Relaxed structures: Pb3Pt on amorphous SiO2

The learned potential PET-MAD made the oxide and the electrode by melting and quenching. DFT then relaxed the atoms toward forces of 0.1 eV/Å.

A periodic stack of oxide and electrode (O68Pb35Pt11Si34), relaxed in r2SCAN:
148
Lattice="10.5 0 0 0 10.5 0 0 0 27.2112" pbc="T T T"
O 6.461 7.93 0.02
O 4.709 5.916 0.327
Si 3.096 9.036 0.419
Si 4.646 4.343 0.7
O 6.19 3.862 0.757
O 8.864 4.502 0.776
Si 10.283 5.301 0.916
Si 5.411 7.207 1.009
O 1.079 4.355 1.155
O 6.985 10.25 1.242
O 4.234 8.281 1.284
O 2.482 10.186 1.356
Si 7.617 3.763 1.527
O 7.975 2.201 1.612
O 3.7 4.151 2.009
O 1.921 2.124 2.1
Si 2.133 3.715 2.204
O 10.117 6.259 2.205
Si 7.717 0.757 2.271
O 6.255 6.741 2.311
Si 2.259 0.639 2.624
O 9.145 0.136 2.658
O 7.337 4.415 2.994
O 1.095 0.001 3.53
Si 6.894 5.884 3.533
O 3.542 0.783 3.606
O 6.794 0.944 3.579
O 1.793 4.249 3.683
Si 9.819 6.816 3.686
O 10.052 8.391 3.651
Si 10.103 9.973 3.765
O 8.266 6.546 4.104
O 4.473 8.134 4.271
O 10.264 2.416 4.747
O 5.725 5.786 4.67
O 0.404 6.212 4.734
Si 1.654 5.212 4.962
Si 6.498 0.922 5.163
Si 3.627 1.044 5.208
O 3.07 5.966 5.232
Si 4.494 6.732 5.16
O 9.61 10.391 5.256
O 5.101 1.72 5.461
Si 4.83 9.018 5.634
O 6.225 9.859 5.588
O 2.358 1.896 5.721
Si 9.399 1.413 5.767
O 7.79 1.596 5.923
Si 0.93 2.64 5.931
O 3.651 10.09 5.952
O 1.266 4.203 6.188
O 4.838 7.627 6.532
O 10.426 1.846 7.005
Pb 5.505 5.029 8.487
Pb 9.986 6.543 8.944
Pb 6.293 1.782 9.21
Pb 7.974 8.808 9.285
Pb 8.688 3.85 9.481
Pb 3.804 10.418 9.45
Pb 9.982 0.937 10.105
Pt 7.347 6.221 10.162
Pb 2.876 5.921 10.298
Pb 1.255 8.753 10.307
Pb 2.56 2.606 10.737
Pt 7.449 0.175 11.232
Pb 5.424 8.395 11.207
Pb 5.623 4.188 11.45
Pt 5.009 1.395 11.78
Pb 0.498 4.658 12.068
Pt 2.867 7.796 12.438
Pb 8.168 2.667 12.487
Pb 2.704 0.045 12.628
Pt 0.497 1.798 12.671
Pb 7.979 6.746 12.761
Pb 9.572 9.753 12.929
Pb 3.775 5.583 13.739
Pt 5.539 7.943 13.939
Pb 6.378 0.053 13.971
Pb 0.482 7.057 14.102
Pb 4.167 2.565 14.183
Pt 1.659 3.667 14.469
Pt 8.997 1.316 14.7
Pb 6.598 4.457 15.258
Pb 3.072 8.707 15.31
Pb 1.134 1.099 15.507
Pb 9.705 4.009 15.574
Pb 7.669 7.483 15.898
Pt 4.747 6.475 16.31
Pt 5.575 9.262 16.573
Pb 2.6 4.794 16.837
Pb 8.233 10.487 16.916
Pb 4.598 1.296 16.978
Pt 5.313 3.968 17.688
Pb 7.819 2.859 18.033
Pb 3.68 8.135 18.458
Pb 6.479 6.362 18.651
Pb 6.295 9.758 19.281
Pb 3.735 5.182 19.713
Pb 4.956 2.22 19.89
O 10.104 8.288 19.925
O 0.471 2.855 20.59
O 10.46 5.618 20.725
O 1.2 0.142 20.872
Si 9.983 7.117 21.121
Si 0.168 9.358 21.073
Si 10.377 4.146 21.424
Si 1.113 1.666 21.535
O 8.842 3.808 21.743
O 9.315 10.02 21.687
O 8.51 6.991 21.818
O 2.448 2.408 22.148
O 0.494 8.057 22.075
O 6.294 3.614 22.388
O 3.349 7.745 22.581
O 6.165 8.119 22.578
O 7.943 1.438 22.652
Si 7.803 3.026 22.681
O 0.105 1.476 22.807
O 0.724 4.24 22.82
Si 9.269 0.563 22.91
O 3.143 5.11 22.967
Si 7.473 7.257 23.039
Si 2.242 3.743 23.114
Si 4.735 8.245 23.34
O 6.82 5.918 23.645
Si 3.124 6.554 23.734
Si 6.409 4.397 23.855
O 4.626 9.756 23.885
O 7.79 3.579 24.24
O 8.243 7.985 24.252
O 9.278 10.384 24.352
O 4.505 7.07 24.501
O 2.598 3.223 24.599
O 5.135 4.108 24.769
O 1.923 6.55 24.819
O 4.541 1.532 25.149
Si 9.189 8.967 25.11
Si 4.036 3.04 25.315
O 0.15 8.346 25.308
Si 4.762 10.454 25.337
O 6.245 10.221 25.926
Si 1.062 7.234 26.026
O 3.684 9.78 26.323
O 8.581 9.254 26.578
O 0.113 6.154 26.786
O 3.845 3.432 26.853
O 2.002 7.951 27.135
Si 7.059 9.423 27.07

A periodic stack of oxide and electrode (O68Pb35Pt11Si34), relaxed in r2SCAN:
148
Lattice="10.5 0 0 0 10.5 0 0 0 28.076" pbc="T T T"
O 5.208 2.466 0.105
O 8.15 9.3 0.732
Si 9.55 8.485 0.839
Si 6.673 9.849 1.039
O 3.124 1.235 1.09
O 0.01 9.578 1.501
Si 5.779 2.292 1.603
O 6.552 0.872 1.684
O 9.786 7.134 1.741
O 6.158 8.721 2.054
O 6.407 3.726 2.152
O 0.949 1.264 2.273
O 4.113 5.334 2.44
O 1.918 6.964 2.358
Si 2.527 1.613 2.584
Si 10.479 0.099 2.729
O 4.481 2.564 2.67
Si 0.379 6.579 2.828
Si 5.027 4.12 3.007
O 0.332 4.967 3.016
O 9.02 0.694 3.211
Si 3.284 6.568 3.155
O 2.117 3.059 3.29
O 4.312 7.775 3.446
Si 5.833 8.318 3.556
O 3.095 0.507 3.662
Si 0.775 3.717 3.963
O 0.569 9.85 4.033
O 9.901 2.894 4.249
O 0.003 7.192 4.278
O 6.814 7.225 4.299
O 6.043 9.661 4.447
Si 8.936 1.622 4.568
O 5.242 4.398 4.56
O 2.766 6.149 4.607
O 7.387 2.031 4.962
Si 3.373 0.486 5.265
O 4.504 1.683 5.41
O 1.338 4.128 5.443
Si 0.467 10.261 5.594
O 9.683 0.768 5.76
Si 2.207 5.409 5.909
Si 7.161 7.071 5.907
Si 10.368 7.325 5.882
O 1.882 0.511 5.97
Si 6.049 1.905 5.951
O 4.105 9.717 6.03
Si 5.743 9.663 6.058
Si 5.202 4.654 6.165
O 8.773 6.96 6.198
O 0.174 8.857 6.364
O 6.289 5.818 6.476
O 3.646 4.977 6.644
O 1.058 6.397 6.576
O 6.494 8.367 6.663
O 6.333 0.511 6.754
O 5.858 3.288 6.794
Pb 3.297 2.737 9.418
Pb 7.4 4.287 9.742
Pb 3.898 6.584 9.717
Pb 10.099 10.49 9.881
Pb 6.069 0.857 10.238
Pb 2.697 10.062 10.332
Pb 0.143 3.592 10.363
Pb 7.97 8.309 10.442
Pb 0.849 6.966 10.582
Pt 5.21 8.709 10.893
Pt 4.969 4.339 10.972
Pt 8.537 2.001 11.091
Pt 8.998 5.799 11.469
Pt 3.84 1.751 11.973
Pb 2.531 4.513 12.225
Pb 6.251 6.445 12.313
Pt 0.383 9.143 12.393
Pb 2.975 7.928 12.83
Pb 1.229 1.299 12.949
Pb 6.395 2.922 12.857
Pb 8.444 10.471 12.98
Pb 9.439 3.636 13.388
Pb 5.35 9.944 13.387
Pb 9.249 7.255 13.821
Pt 6.617 7.764 14.819
Pb 3.981 1.975 14.899
Pb 4.699 5.435 15.06
Pb 1.549 5.238 15.323
Pb 1.11 9.166 15.285
Pb 7.226 1.628 15.9
Pt 9.775 3.859 16.217
Pb 7.495 5.236 16.216
Pb 4.605 8.866 16.41
Pt 10.016 6.776 16.504
Pt 2.003 2.666 16.61
Pb 8.177 8.878 16.944
Pb 10.259 1.185 17.063
Pt 3.354 5.354 17.59
Pb 4.716 3.032 17.936
Pb 1.838 7.628 17.904
Pb 2.821 0.409 18.011
Pb 5.623 6.545 18.319
Pb 6.13 0.14 18.569
Pb 0.898 4.447 18.551
Pb 8.106 2.892 18.67
Pb 8.746 6.101 19.028
O 9.478 9.757 20.582
O 1.863 8.964 21.176
O 7.429 8.252 21.43
Si 0.418 9.668 21.445
O 0.806 0.734 21.6
O 4.667 8.761 21.662
O 3.09 6.746 21.84
Si 8.614 9.267 21.92
Si 3.1 8.353 22.039
O 5.661 6.336 22.083
Si 6.009 7.934 22.18
O 1.425 3.08 22.536
O 3.698 4.421 22.749
Si 4.209 5.945 22.718
O 10.079 8.882 22.653
Si 0.928 1.599 22.935
O 7.868 10.195 23.058
Si 2.271 4.1 23.465
O 2.869 8.651 23.628
O 6.262 8.316 23.738
O 1.407 5.443 23.814
O 10.096 1.525 23.92
O 1.846 0.83 24.081
O 4.241 6.535 24.242
Si 7.17 9.502 24.376
O 2.574 3.385 24.875
Si 3.432 7.789 24.903
Si 0.551 0.86 25.114
O 10.293 7.112 25.129
Si 1.056 6.1 25.276
O 8.301 8.853 25.339
O 6.175 10.444 25.251
O 0.166 9.892 25.646
O 2.256 7.083 25.768
Si 9.805 8.507 25.832
O 4.259 8.747 25.899
Si 1.695 3.352 26.236
O 0.742 2.012 26.255
O 0.914 4.798 26.29
Si 5.034 10.087 26.372
O 3.956 0.786 26.633
O 2.77 3.127 27.414
O 9.908 8.128 27.396
Si 3.726 1.884 27.817
O 5.788 9.814 27.774
